Relaxed structures from a DFT study of these cases:
- Sn on Ga's site with added F near the interface of amorphous Al2O3 on amorphous InGaZnO4
- Sn on Ga's site near the interface of amorphous Al2O3 on amorphous InGaZnO4

They can include metastable forms and reference structures, such as a clean host or a free molecule. Learned potentials proposed many of the starting structures, and made any amorphous part.

A periodic cell (Al52FGa19In20O158SnZn20, charge +2), relaxed in r2SCAN:
271
Lattice="11 0 0 0 11 0 0 0 25.6374" pbc="T T T"
O 7.571 9.445 0.227
O 0.282 9.895 0.222
Ga 8.298 3.78 0.283
In 2.572 3.929 0.448
Zn 6.967 0.248 0.567
Zn 3.541 0.536 0.653
O 5.699 7.149 0.652
In 3.55 7.439 1.018
In 9.42 9.051 1.044
Ga 5.688 5.264 1.093
O 8.935 5.364 1.097
O 1.372 7.681 1.145
O 5.85 3.205 1.165
In 10.924 6.123 1.185
O 3.831 5.343 1.296
O 3.362 9.728 1.461
O 3.088 2.22 1.603
O 9.097 2.697 1.565
Zn 0.008 2.886 1.618
O 0.425 0.965 1.726
Zn 1.485 9.617 1.789
O 0.89 4.476 2.235
O 5.862 0.246 2.266
O 8.847 10.603 2.385
Ga 5.828 2.082 2.551
O 9.651 7.561 2.609
O 6.386 5.505 2.888
Zn 8.447 5.83 2.985
O 4.318 7.581 3.028
Ga 10.386 0.313 3.075
In 4.364 9.785 3.293
Ga 2.87 2.054 3.399
Zn 8.841 2.91 3.457
O 0.413 9.725 3.466
O 7.202 1.993 3.787
O 3.067 0.326 3.883
O 4.641 2.649 3.886
O 1.016 6.721 3.884
In 7.356 10.795 3.921
Zn 4.99 4.643 4.006
Ga 1.243 4.824 4.029
Ga 10.737 8.033 4.053
O 9.356 4.568 4.21
Zn 2.909 7.027 4.231
In 6.031 7.239 4.326
O 10.07 1.489 4.449
O 1.651 2.932 4.427
O 6.038 9.304 4.368
O 3.177 5.122 4.554
Zn 1.807 10.193 4.737
O 3.1 8.752 4.979
O 7.923 6.825 5.061
O 8.687 9.984 5.361
Ga 5.72 2.375 5.518
O 6.192 4.175 5.572
Zn 0.094 2.802 5.75
O 0.791 4.836 5.92
O 10.69 8.27 5.925
O 6.712 0.902 5.982
In 8.35 4.838 6.019
In 8.982 0.832 6.237
O 5.016 6.815 6.153
In 2.742 4.004 6.386
O 1.806 10.468 6.546
O 4.125 2.303 6.584
In 8.563 8.21 6.597
O 9.334 2.865 6.789
Zn 0.277 6.469 6.759
In 3.849 8.349 6.914
Zn 2.807 0.944 7.115
O 1.388 2.531 7.274
F 10.647 0.177 7.398
Zn 5.617 5.41 7.398
O 9.411 6.297 7.371
O 4.314 10.374 7.38
O 1.725 7.603 7.612
Sn 0.634 9.357 7.628
In 6.309 10.846 7.771
O 7.351 4.549 7.893
O 7.018 8.826 7.864
O 3.949 4.492 8.026
O 8.267 0.534 8.218
Ga 4.346 2.732 8.612
In 7.991 2.665 8.626
O 6 1.923 8.703
O 9.962 9.005 8.691
In 0.269 3.075 8.946
Zn 8.57 5.584 9.038
O 3.266 1.165 9.127
O 4.087 8.338 9.07
O 5.807 6.167 9.286
O 1.826 9.792 9.317
Ga 3.814 10.227 9.254
O 9.449 3.862 9.638
Zn 2.195 7.644 9.591
In 6.248 8.175 9.706
O 5.62 10.389 9.928
In 9.33 10.945 9.924
O 10.863 1.297 9.956
O 1.709 3.955 10.108
Zn 1.589 0.516 10.164
Ga 9.929 7.924 10.241
Ga 4.614 5.3 10.348
O 8.27 7.064 10.279
O 4.488 3.444 10.426
O 0.449 6.957 10.403
Zn 6.081 1.286 10.603
O 8.022 1.54 10.627
O 3.139 6.43 10.799
Ga 2.867 3.021 11.28
O 9.708 9.429 11.339
O 2.188 1.405 11.741
In 1.199 5.407 11.652
In 9.215 2.775 11.777
O 3.361 9.37 11.81
O 5.404 5.907 12.026
Zn 7.529 6.279 12.012
Ga 4.195 7.531 11.985
O 5.879 8.455 11.979
O 5.169 1.246 12.264
O 10.913 3.759 12.297
O 8.141 4.529 12.402
Zn 5.002 10.334 12.358
O 2.829 4.276 12.61
O 10.127 1.091 12.862
Ga 0.951 1.259 13.085
Ga 9.787 8.988 13.144
O 8.305 7.763 13.233
Ga 2.286 9.137 13.327
O 0.54 8.307 13.422
Zn 4.373 4.923 13.457
O 3.245 7.363 13.516
Ga 5.932 2.039 13.692
O 0.588 5.659 13.674
O 7.785 2.193 13.779
Ga 6.698 8.456 13.788
O 1.548 10.76 13.934
O 5.889 3.859 13.994
Al 0.073 4.042 14.113
Al 7.768 4.066 14.076
O 6.25 10.212 14.052
O 1.046 2.572 14.322
Al 0.655 7.037 14.68
O 9.484 9.938 14.661
In 9.293 1.062 14.834
O 9.441 3.826 14.857
O 7.474 5.596 15.038
O 3.155 9.259 15.095
O 5.74 7.623 15.228
O 4.138 5.718 15.343
Al 3.666 7.535 15.332
O 5.317 1.472 15.377
O 10.226 7.258 15.663
Al 1.988 10.454 15.668
Al 6.175 10.942 15.664
O 3.084 3.432 15.84
Al 5.838 5.717 15.838
O 1.994 6.812 15.762
Al 8.656 6.508 16.049
Al 1.427 2.546 16.086
O 0.673 4.293 16.078
Al 2.463 5.079 16.086
Al 9.841 8.992 16.148
O 7.808 0.326 16.236
O 2.269 1.026 16.309
Al 4.6 2.776 16.419
O 8.183 8.249 16.371
O 0.508 9.674 16.366
O 10.552 1.896 16.462
Al 9.817 3.589 16.675
O 5.758 4.112 16.758
O 5.537 9.766 16.797
Al 6.516 8.233 16.942
O 8.082 2.821 17.241
O 8.93 5.163 17.204
O 3.971 7.683 17.297
O 6.641 6.399 17.38
Al 7.281 4.336 17.624
O 2.744 10.184 17.692
Al 7.885 1.168 17.785
O 4.301 1.959 17.936
O 2.518 5.231 17.859
Al 4.203 9.328 17.853
Al 2.645 1.078 18.146
O 1.542 2.596 18.062
Al 1.007 9.603 18.073
Al 2.735 6.898 18.327
O 10.323 3.528 18.497
O 10.161 9.105 18.486
Al 10.887 1.8 18.641
Al 1.16 4.314 18.638
O 1.368 7.967 18.569
O 6.478 0.546 18.655
O 9.322 0.824 18.746
O 6.743 8.514 18.723
O 0.869 0.215 18.826
O 0.117 5.759 18.904
Al 9.446 5.052 19.214
Al 7.198 6.799 19.152
Al 10.687 7.455 19.245
O 7.471 4.753 19.335
O 8.944 6.85 19.34
Al 5.117 1.532 19.476
O 4.551 9.361 19.637
Al 9.47 10.304 19.632
Al 6.379 9.985 19.795
O 3.332 0.91 19.889
O 3.46 6.754 19.937
O 1.872 4.251 20.34
O 0.435 1.921 20.448
O 5.948 6.399 20.355
O 5.991 2.815 20.452
O 7.994 10.186 20.511
Al 0.97 0.203 20.709
Al 4.843 7.777 20.735
Al 6.152 4.632 20.782
O 2.074 9.767 20.843
O 5.563 0.365 20.884
O 9.765 4.707 20.941
Al 3.759 10.495 20.938
Al 2.953 5.481 21.038
O 0.11 7.478 20.983
O 10.453 10.335 21.056
Al 1.299 3.001 21.471
O 6.193 8.789 21.466
O 4.373 4.583 21.629
Al 6.599 1.661 21.813
Al 0.048 5.767 21.812
Al 1.676 8.193 21.768
O 3.609 8.229 22.007
O 1.81 6.295 22.123
Al 7.59 9.617 22.136
O 8.269 2.336 22.239
O 7.182 4.854 22.298
Al 8.856 4.183 22.381
O 0.985 0.466 22.525
O 2.691 2.45 22.487
O 0.452 3.992 22.635
O 3.856 10.922 22.751
Al 4.144 3.364 22.896
Al 10.601 10.234 22.857
O 6.983 0.095 23.014
O 9.058 9.072 22.985
O 5.616 2.404 23.114
O 9.784 5.944 23.083
Al 2.46 0.849 23.294
O 0.755 8.848 23.261
O 5.014 6.424 23.629
Al 4.135 7.898 23.63
Al 6.573 5.747 23.709
Al 5.337 10.813 23.729
Al 9.265 7.458 23.759
Al 8.707 1.716 23.859
O 9.994 0.522 24.181
O 9.31 3.546 24.192
O 7.569 7.155 24.186
Al 0.094 3.935 24.324
O 5.339 9.11 24.262
O 4.064 3.478 24.661
O 2.79 7.983 24.734
O 2.14 0.529 24.954
Al 5.712 2.642 25.001
Al 1.025 8.366 24.996
O 6.693 4.593 25.092
O 5.188 0.81 25.206
O 7.504 1.946 25.162
O 0.978 5.14 25.236
O 10.257 7.644 25.229
Al 6.546 8.202 25.2
O 0.584 2.571 25.327
Al 0.436 0.733 25.486

A periodic cell (Al52FGa19In20O158SnZn20), relaxed in r2SCAN:
271
Lattice="11 0 0 0 11 0 0 0 25.6374" pbc="T T T"
O 7.614 9.483 0.218
O 0.285 9.929 0.194
Ga 8.27 3.757 0.325
Zn 7.008 0.292 0.517
In 2.558 3.949 0.469
Zn 3.606 0.583 0.568
O 5.694 7.219 0.723
Ga 5.683 5.305 1.085
O 8.949 5.315 1.117
In 3.51 7.477 1.13
O 1.36 7.736 1.11
In 9.44 9.065 1.101
O 5.931 3.252 1.176
In 10.945 6.131 1.159
O 3.83 5.378 1.313
O 3.407 9.785 1.367
O 3.114 2.211 1.56
O 9.024 2.628 1.611
Zn 10.93 2.856 1.62
O 0.449 0.959 1.712
Zn 1.541 9.686 1.754
O 5.831 0.369 2.075
O 0.902 4.412 2.145
O 9.725 7.479 2.548
O 8.887 10.529 2.546
Ga 5.903 2.112 2.566
O 6.345 5.525 2.9
Zn 8.463 5.793 2.993
Ga 10.46 0.278 3.099
In 4.605 9.934 3.077
O 4.146 7.814 3.199
Ga 2.895 1.968 3.344
O 0.502 9.692 3.428
Zn 8.843 2.78 3.532
O 1.26 6.657 3.634
O 3.171 0.236 3.894
O 7.157 1.939 3.926
O 4.629 2.609 3.85
Ga 1.371 4.807 3.91
Ga 10.949 7.893 3.919
O 6.325 9.314 4.013
Zn 5.01 4.61 4.052
In 6.01 7.304 4.191
O 1.661 2.851 4.327
O 9.198 4.484 4.282
In 7.626 10.878 4.32
O 10.062 1.424 4.453
O 3.196 5.027 4.566
Zn 3.023 7.033 4.651
Zn 1.864 10.223 4.772
O 7.823 6.811 5.07
Ga 5.574 2.177 5.506
Zn 10.997 2.793 5.609
O 6.106 3.987 5.63
O 2.394 8.576 5.569
O 0.708 4.745 5.734
O 10.597 7.88 5.673
O 8.858 10.087 5.777
O 6.232 0.53 5.897
O 4.866 6.678 5.872
In 8.216 4.923 6.025
In 2.651 3.871 6.287
O 1.105 10.785 6.532
O 3.994 2.13 6.579
In 8.665 8.155 6.562
Zn 0.165 6.311 6.712
In 10.02 0.302 7.032
O 9.662 2.463 7.084
O 1.347 2.502 7.187
Zn 2.518 0.912 7.273
Zn 5.561 4.949 7.274
O 9.315 6.262 7.437
Sn 1.633 8.99 7.376
In 4.73 7.786 7.589
O 6.747 8.637 7.713
O 3.757 9.644 7.65
In 6.326 10.768 7.793
O 7.431 4.386 7.892
O 1.511 7.087 7.91
F 10.477 9.237 7.946
O 3.766 4.295 8.009
O 8.292 0.337 8.285
In 8.053 2.485 8.548
O 6.006 1.885 8.608
Ga 4.258 2.503 8.573
O 5.349 6.142 8.791
In 0.184 2.878 8.861
O 3.265 0.934 9.09
Zn 8.69 5.446 9.101
O 10.831 0.821 9.196
O 1.851 9.416 9.416
Ga 3.753 10.034 9.613
O 9.43 3.685 9.73
Ga 4.036 5.257 9.843
Zn 1.281 7.519 9.831
O 4.433 8.222 9.824
O 5.662 10.464 9.823
O 1.544 3.875 10.025
In 6.558 8.296 9.959
O 8.471 8.995 10.169
In 9.201 10.871 10.216
O 4.311 3.365 10.304
O 7.845 6.56 10.448
Zn 1.132 10.919 10.413
Zn 6.005 1.29 10.559
O 7.962 1.528 10.68
O 2.678 6.386 10.657
O 10.764 6.769 10.774
Ga 2.718 2.905 11.167
Ga 9.226 7.659 11.22
O 10.678 9.902 11.42
O 1.846 1.34 11.511
Zn 6.788 5.446 11.633
O 4.973 5.788 11.573
Ga 4.126 7.547 11.604
In 1.016 5.232 11.653
O 3.409 9.682 11.729
In 9.122 2.796 11.819
O 5.93 8.394 12.1
O 5.153 1.27 12.265
O 10.914 3.539 12.395
O 8.19 4.562 12.432
Zn 5.099 10.329 12.517
O 2.676 4.091 12.568
O 10.02 1.02 12.92
Ga 0.859 1.364 13.04
O 8.733 8.276 12.962
Ga 2.389 9.208 13.236
Ga 10.285 9.602 13.198
Zn 4.19 4.94 13.292
O 3.382 7.497 13.297
O 0.704 8.373 13.476
Ga 5.888 2.178 13.64
O 0.463 5.646 13.676
Ga 6.957 8.498 13.67
O 7.735 2.265 13.812
O 5.877 4.026 13.842
O 1.502 10.811 13.861
O 6.422 10.248 14.035
Al 7.798 4.115 14.09
Al 0.08 4.008 14.166
O 0.989 2.505 14.415
Al 0.651 7.056 14.637
O 9.653 10.103 14.834
In 9.291 1.199 14.928
O 9.445 3.751 14.914
O 7.59 5.677 14.985
O 3.255 9.351 14.992
O 5.876 7.668 15.131
O 4.194 5.785 15.209
Al 3.737 7.595 15.156
O 5.323 1.533 15.32
Al 6.223 0.014 15.614
O 2.075 6.847 15.607
Al 2.035 10.513 15.566
Al 5.904 5.777 15.695
O 10.305 7.297 15.729
O 3.123 3.488 15.809
Al 2.519 5.144 16.034
Al 1.481 2.579 16.12
O 0.711 4.326 16.078
Al 8.717 6.572 16.086
Al 9.961 9.038 16.247
O 7.805 0.436 16.257
O 2.334 1.05 16.299
O 8.247 8.318 16.324
Al 4.639 2.832 16.387
O 0.679 9.662 16.354
O 10.591 1.931 16.585
O 5.82 4.17 16.639
Al 9.848 3.621 16.731
O 5.591 9.816 16.727
Al 6.568 8.281 16.854
O 8.971 5.196 17.197
O 4.025 7.731 17.234
O 8.098 2.883 17.306
O 6.71 6.435 17.307
Al 7.293 4.421 17.596
O 2.868 10.252 17.736
Al 7.898 1.225 17.822
O 2.564 5.3 17.807
Al 4.304 9.358 17.831
O 4.366 2.039 17.919
Al 1.153 9.656 18.05
Al 2.717 1.122 18.133
O 1.614 2.648 18.052
Al 2.812 6.954 18.3
O 10.207 9.154 18.375
O 10.376 3.581 18.522
Al 10.923 1.835 18.599
Al 1.198 4.38 18.605
O 1.438 8.014 18.551
O 6.492 0.571 18.656
O 6.745 8.557 18.657
O 0.917 0.253 18.798
O 9.346 0.859 18.756
O 0.152 5.82 18.833
Al 7.227 6.855 19.113
Al 9.49 5.126 19.184
Al 10.747 7.502 19.209
O 7.483 4.836 19.308
O 8.976 6.925 19.275
Al 5.159 1.587 19.47
O 4.597 9.397 19.636
Al 9.515 10.319 19.587
Al 6.41 10.016 19.783
O 3.39 0.975 19.873
O 3.497 6.799 19.924
O 1.896 4.306 20.314
O 5.983 6.465 20.335
O 0.477 1.957 20.415
O 6.036 2.875 20.427
O 8.039 10.172 20.467
Al 0.995 0.241 20.683
Al 4.869 7.822 20.749
Al 6.184 4.696 20.771
O 2.113 9.812 20.814
O 5.608 0.421 20.88
O 9.789 4.797 20.91
O 0.139 7.547 20.944
Al 3.791 10.546 20.911
Al 2.968 5.535 21.03
O 10.486 10.363 21.019
Al 1.308 3.058 21.443
O 6.222 8.84 21.461
O 4.396 4.636 21.605
Al 1.696 8.225 21.747
Al 6.63 1.732 21.805
Al 0.064 5.863 21.78
O 3.63 8.258 22.015
O 1.829 6.325 22.125
Al 7.629 9.662 22.112
O 8.305 2.398 22.212
O 7.22 4.918 22.281
Al 8.909 4.265 22.37
O 1.012 0.502 22.491
O 2.705 2.514 22.471
O 0.421 4.009 22.611
O 3.879 10.97 22.715
Al 10.631 10.264 22.831
Al 4.156 3.437 22.894
O 7.016 0.142 22.982
O 9.084 9.108 22.967
O 5.649 2.509 23.084
O 9.795 6.003 23.058
O 0.786 8.887 23.246
Al 2.482 0.9 23.262
O 5.039 6.454 23.62
Al 6.596 5.785 23.703
Al 4.142 7.913 23.652
Al 5.367 10.828 23.681
Al 8.75 1.785 23.829
Al 9.269 7.503 23.767
O 10.017 0.566 24.137
O 9.317 3.599 24.19
O 7.58 7.19 24.214
Al 0.102 3.958 24.312
O 5.363 9.14 24.255
O 4.068 3.518 24.666
O 2.811 7.997 24.757
O 2.152 0.577 24.915
Al 5.733 2.699 24.977
Al 1.041 8.396 24.988
O 5.214 0.873 25.106
O 7.528 1.99 25.121
O 6.685 4.627 25.078
O 0.997 5.17 25.196
O 10.264 7.675 25.222
Al 6.55 8.238 25.233
O 0.561 2.592 25.326
Al 0.454 0.754 25.467

A periodic cell (Al52FGa19In20O158SnZn20), relaxed in r2SCAN:
271
Lattice="11 0 0 0 11 0 0 0 25.6374" pbc="T T T"
O 7.578 9.446 0.209
O 0.294 9.898 0.216
Ga 8.305 3.792 0.288
In 2.57 3.926 0.443
Zn 6.97 0.248 0.56
O 5.717 7.136 0.619
Zn 3.552 0.535 0.661
In 3.572 7.444 1.01
In 9.428 9.054 1.031
Ga 5.691 5.266 1.083
O 8.941 5.376 1.091
O 1.382 7.683 1.131
O 5.849 3.2 1.154
In 10.933 6.129 1.202
O 3.834 5.342 1.271
O 9.094 2.688 1.549
O 3.366 9.731 1.454
O 3.088 2.221 1.599
Zn -0.001 2.888 1.616
O 0.423 0.968 1.719
Zn 1.492 9.614 1.791
O 5.851 0.235 2.245
O 0.905 4.465 2.223
O 8.853 10.599 2.371
Ga 5.829 2.071 2.541
O 9.649 7.572 2.598
O 6.386 5.495 2.87
Zn 8.443 5.838 2.985
O 4.326 7.582 2.997
Ga 10.39 0.309 3.072
In 4.34 9.76 3.311
Ga 2.867 2.049 3.398
Zn 8.841 2.912 3.447
O 0.417 9.724 3.46
O 7.218 1.964 3.751
O 1.002 6.713 3.83
O 3.041 0.316 3.86
O 4.642 2.631 3.875
In 7.351 10.786 3.901
Zn 4.997 4.632 4.005
Ga 1.255 4.824 4.02
Ga 10.738 8.031 4.046
O 9.352 4.568 4.202
Zn 2.899 7.033 4.207
In 6.01 7.231 4.309
O 10.072 1.487 4.439
O 1.646 2.932 4.422
O 6.038 9.3 4.362
O 3.183 5.119 4.549
Zn 1.804 10.183 4.76
O 7.917 6.828 5.027
O 3.106 8.751 4.988
O 8.684 9.982 5.344
Ga 5.708 2.372 5.523
O 6.217 4.149 5.527
Zn 0.08 2.82 5.753
O 0.791 4.851 5.903
O 10.689 8.271 5.912
O 6.708 0.899 5.968
In 8.316 4.834 6.005
In 8.97 0.833 6.223
O 5.045 6.825 6.159
In 2.74 4.012 6.381
O 4.117 2.308 6.573
In 8.555 8.206 6.576
O 1.791 10.494 6.564
O 9.307 2.866 6.756
Zn 0.267 6.475 6.757
In 3.86 8.361 6.897
Zn 2.796 0.964 7.127
O 1.373 2.551 7.271
F 10.617 0.168 7.388
Zn 5.604 5.449 7.446
O 9.397 6.304 7.351
O 4.321 10.396 7.363
O 1.713 7.603 7.616
Sn 0.642 9.367 7.64
In 6.309 10.857 7.772
O 7.341 4.556 7.886
O 7.036 8.838 7.869
O 3.945 4.497 8.009
O 8.264 0.544 8.216
In 7.995 2.68 8.612
Ga 4.349 2.757 8.618
O 6.002 1.936 8.692
O 9.978 9.008 8.706
In 0.296 3.079 8.976
Zn 8.558 5.595 9.028
O 4.104 8.35 9.042
O 3.274 1.184 9.13
Ga 3.821 10.233 9.229
O 5.823 6.174 9.33
O 1.845 9.797 9.323
O 9.463 3.868 9.617
Zn 2.213 7.625 9.587
In 6.242 8.181 9.708
O 10.881 1.281 9.942
O 5.617 10.409 9.926
In 9.331 10.952 9.925
O 1.762 3.953 10.089
Zn 1.609 0.511 10.184
O 8.285 7.068 10.283
Ga 9.947 7.918 10.252
O 4.521 3.455 10.434
Ga 4.66 5.314 10.43
O 0.462 6.948 10.425
Zn 6.085 1.313 10.604
O 8.03 1.556 10.621
O 3.166 6.444 10.814
Ga 2.893 3.02 11.295
O 9.717 9.433 11.342
In 1.233 5.383 11.66
O 2.204 1.401 11.755
In 9.224 2.812 11.763
O 3.354 9.377 11.829
Zn 7.529 6.267 12.012
Ga 4.2 7.538 12.011
O 5.873 8.498 11.981
O 5.422 5.952 12.082
O 5.176 1.261 12.271
O 10.968 3.712 12.262
Zn 4.996 10.352 12.347
O 8.123 4.514 12.402
O 2.842 4.264 12.613
O 10.116 1.095 12.856
Ga 0.94 1.285 13.079
Ga 9.784 8.989 13.145
O 8.301 7.77 13.235
Ga 2.276 9.14 13.338
O 0.532 8.299 13.437
Zn 4.362 4.916 13.487
O 3.231 7.375 13.535
Ga 5.922 2.048 13.716
O 0.589 5.635 13.691
O 7.773 2.185 13.802
Ga 6.688 8.46 13.777
O 1.528 10.768 13.933
O 5.877 3.854 14.051
Al 0.06 4.01 14.051
Al 7.757 4.059 14.069
O 6.248 10.215 14.061
O 1.014 2.557 14.359
Al 0.649 7.019 14.684
O 9.486 9.944 14.661
In 9.299 1.075 14.834
O 9.451 3.815 14.853
O 7.478 5.592 15.042
O 3.136 9.263 15.117
O 5.738 7.623 15.226
Al 3.653 7.536 15.344
O 5.308 1.46 15.399
O 4.13 5.723 15.37
O 10.219 7.256 15.663
Al 1.965 10.462 15.663
Al 6.179 10.939 15.671
Al 5.838 5.698 15.832
O 1.982 6.807 15.778
O 3.08 3.428 15.854
Al 1.421 2.545 16.104
Al 2.459 5.075 16.104
Al 8.649 6.506 16.058
Al 9.837 8.991 16.139
O 7.814 0.315 16.243
O 0.674 4.284 16.158
O 2.263 1.021 16.324
Al 4.598 2.775 16.431
O 8.182 8.252 16.377
O 0.497 9.677 16.379
O 10.546 1.884 16.497
Al 9.837 3.593 16.675
O 5.749 4.112 16.788
O 5.534 9.763 16.8
Al 6.509 8.228 16.936
O 8.078 2.812 17.239
O 8.926 5.154 17.202
O 3.969 7.686 17.305
O 6.646 6.4 17.373
Al 7.286 4.324 17.626
O 2.741 10.186 17.718
Al 7.886 1.162 17.788
O 4.296 1.955 17.949
O 2.54 5.229 17.875
Al 4.199 9.33 17.856
O 1.544 2.59 18.082
Al 1.004 9.6 18.086
Al 2.64 1.073 18.16
Al 2.736 6.897 18.336
O 10.312 3.522 18.51
O 10.167 9.102 18.51
Al 10.878 1.799 18.636
Al 1.145 4.324 18.613
O 1.374 7.967 18.577
O 6.476 0.538 18.657
O 6.737 8.51 18.72
O 0.858 0.214 18.835
O 9.313 0.821 18.761
O 0.109 5.765 18.866
Al 7.201 6.797 19.145
Al 9.455 5.058 19.208
O 7.471 4.745 19.334
O 8.937 6.847 19.338
Al 10.689 7.447 19.262
Al 5.116 1.519 19.483
O 4.552 9.355 19.639
Al 9.473 10.302 19.642
Al 6.378 9.977 19.795
O 3.334 0.897 19.903
O 3.46 6.757 19.949
O 1.855 4.264 20.335
O 5.95 6.392 20.347
O 6.002 2.802 20.449
O 0.431 1.92 20.454
O 7.992 10.175 20.511
Al 0.962 0.207 20.716
Al 4.848 7.769 20.738
Al 6.158 4.625 20.773
O 2.054 9.762 20.84
O 5.568 0.355 20.888
O 9.779 4.714 20.936
Al 3.745 10.468 20.947
Al 2.949 5.479 21.042
O 0.105 7.479 20.992
O 10.44 10.357 21.073
Al 1.294 3.011 21.461
O 6.201 8.776 21.466
O 4.375 4.566 21.605
Al 6.609 1.654 21.811
Al 0.065 5.785 21.801
Al 1.662 8.175 21.759
O 3.613 8.264 21.996
O 1.833 6.289 22.15
Al 7.593 9.61 22.135
O 8.278 2.334 22.24
O 7.192 4.85 22.288
Al 8.875 4.194 22.374
O 0.991 0.463 22.534
O 2.689 2.454 22.477
O 0.449 3.986 22.636
O 3.855 10.928 22.752
Al 4.147 3.362 22.884
Al 10.606 10.232 22.864
O 6.983 0.088 23.009
O 9.061 9.073 22.991
O 5.62 2.403 23.105
O 9.797 5.936 23.086
Al 2.464 0.86 23.295
O 0.759 8.847 23.264
O 5.021 6.424 23.569
Al 4.139 7.892 23.613
Al 6.574 5.747 23.694
Al 5.338 10.809 23.723
Al 9.277 7.454 23.752
Al 8.719 1.729 23.863
O 9.999 0.526 24.187
O 9.313 3.55 24.194
O 7.578 7.152 24.166
Al 0.095 3.948 24.324
O 5.345 9.106 24.251
O 4.064 3.475 24.649
O 2.804 7.983 24.727
O 2.15 0.544 24.956
Al 5.717 2.643 24.992
Al 1.036 8.362 24.994
O 6.695 4.587 25.077
O 5.188 0.81 25.195
O 7.503 1.941 25.15
O 0.977 5.149 25.238
O 10.263 7.646 25.224
Al 6.556 8.198 25.185
O 0.589 2.579 25.323
Al 0.445 0.738 25.487
